Relaxed structures from a DFT study of rutile TiO2; (110) film at -1% biaxial strain

They can include metastable forms, forms that only their symmetry keeps from distorting, and reference structures, such as a clean host or a free molecule. Many lattices were held, and may come from another functional. Learned potentials proposed many of the starting structures, and made any amorphous part.

A crystal, started in the rutile structure (TiO2), relaxed in PBEsol while clamped as a (110) film:
{"group": "Imma", "cell": {"a": 6.431, "b": 11.639, "c": 6.536}, "sites": [["O", "8f", 0.196, 0, 0], ["O", "8h", 0, 0.1242, 0.3028], ["O", "8h", 0, 0.1255, 0.6947], ["O", "8i", 0.196, 0.25, 0.0002], ["Ti", "4b", 0, 0, 0.5], ["Ti", "4e", 0, 0.25, 0.4834], ["Ti", "8h", 0, 0.125, 0.9873]]}

A crystal, started in the rutile structure (TiO2), relaxed in r2SCAN+rVV10 while clamped as a (110) film:
{"group": "Imma", "cell": {"a": 6.418, "b": 11.684, "c": 6.515}, "sites": [["O", "8f", 0.1961, 0, 0], ["O", "8h", 0, 0.1246, 0.3029], ["O", "8h", 0, 0.1253, 0.6953], ["O", "8i", 0.1961, 0.25, 0], ["Ti", "4b", 0, 0, 0.5], ["Ti", "4e", 0, 0.25, 0.4884], ["Ti", "8h", 0, 0.125, 0.9914]]}

A crystal, started in the rutile structure (TiO2), relaxed in LDA while clamped as a (110) film:
{"group": "Cmmm", "cell": {"a": 6.372, "b": 6.461, "c": 2.89}, "sites": [["O", "4h", 0.1965, 0.5, 0.5], ["O", "4i", 0, 0.1968, 0], ["Ti", "2b", 0, 0.5, 0], ["Ti", "2d", 0, 0, 0.5]]}
